Relaxed point defects in Mn3Sn2Ge (P6/mmm)

Each is one defect in a periodic cell, named by the atoms that it adds and removes. Nearby atoms may have rearranged, and its site needn't be the most stable one. Unless it was free, the lattice is the bulk crystal's, which may come from another functional.

One interstitial Cl atom (ClGe12Mn36Sn24, net moment 90.8 μB), relaxed in r2SCAN with the lattice free:
73
Lattice="5.221 9.0431 0 5.221 -9.0431 0 0 0 -13.8694" pbc="T T T"
Sn 5.164 -6.072 -11.57
Sn 5.164 -3 -11.57
Sn 2.605 -1.522 -11.57
Sn 7.826 -1.463 -11.57
Sn 2.605 1.434 -11.57
Sn 7.826 1.493 -11.57
Sn 5.266 2.971 -11.57
Cl 2.605 4.507 -11.57
Sn 5.266 6.043 -11.57
Mn 5.175 -4.536 -9.239
Mn 3.903 -2.271 -9.236
Mn 6.5 -2.241 -9.239
Mn 2.605 -0.022 -9.236
Ge 5.215 -0.015 -9.243
Mn 7.826 -0.007 -9.236
Mn 1.279 2.212 -9.239
Mn 3.93 2.212 -9.239
Mn 6.527 2.242 -9.236
Mn 9.124 2.242 -9.236
Mn 5.255 4.507 -9.239
Ge 7.826 4.507 -9.243
Mn 3.93 6.802 -9.239
Mn 6.527 6.772 -9.236
Ge 5.215 9.029 -9.243
Ge 2.605 4.507 -9.1
Sn 5.212 -6.045 -6.931
Sn 5.212 -3.027 -6.931
Sn 2.605 -1.522 -6.929
Sn 7.826 -1.518 -6.931
Sn 2.605 1.489 -6.931
Sn 7.826 1.493 -6.929
Sn 5.218 2.998 -6.931
Sn 5.218 6.016 -6.931
Mn 5.212 -4.536 -4.636
Mn 3.91 -2.275 -4.636
Mn 6.519 -2.272 -4.636
Mn 2.605 -0.015 -4.636
Ge 5.215 -0.015 -4.636
Mn 7.826 -0.014 -4.636
Mn 1.298 2.243 -4.636
Mn 3.911 2.243 -4.636
Mn 6.52 2.246 -4.636
Mn 9.131 2.246 -4.636
Ge 2.605 4.507 -4.636
Mn 5.218 4.507 -4.636
Ge 7.826 4.507 -4.636
Mn 3.911 6.771 -4.636
Mn 6.52 6.768 -4.636
Ge 5.215 9.029 -4.636
Sn 5.212 -6.045 -2.34
Sn 5.212 -3.027 -2.34
Sn 2.605 -1.522 -2.342
Sn 7.826 -1.518 -2.34
Sn 2.605 1.489 -2.34
Sn 7.826 1.493 -2.342
Sn 5.218 2.998 -2.34
Sn 5.218 6.016 -2.34
Ge 2.605 4.507 -0.172
Mn 5.175 -4.536 -0.033
Mn 3.903 -2.271 -0.036
Mn 6.5 -2.241 -0.033
Mn 2.605 -0.022 -0.036
Ge 5.215 -0.015 -0.028
Mn 7.826 -0.007 -0.036
Mn 1.279 2.212 -0.033
Mn 3.93 2.212 -0.033
Mn 6.527 2.242 -0.036
Mn 9.124 2.242 -0.036
Mn 5.255 4.507 -0.033
Ge 7.826 4.507 -0.028
Mn 3.93 6.802 -0.033
Mn 6.527 6.772 -0.036
Ge 5.215 9.029 -0.028
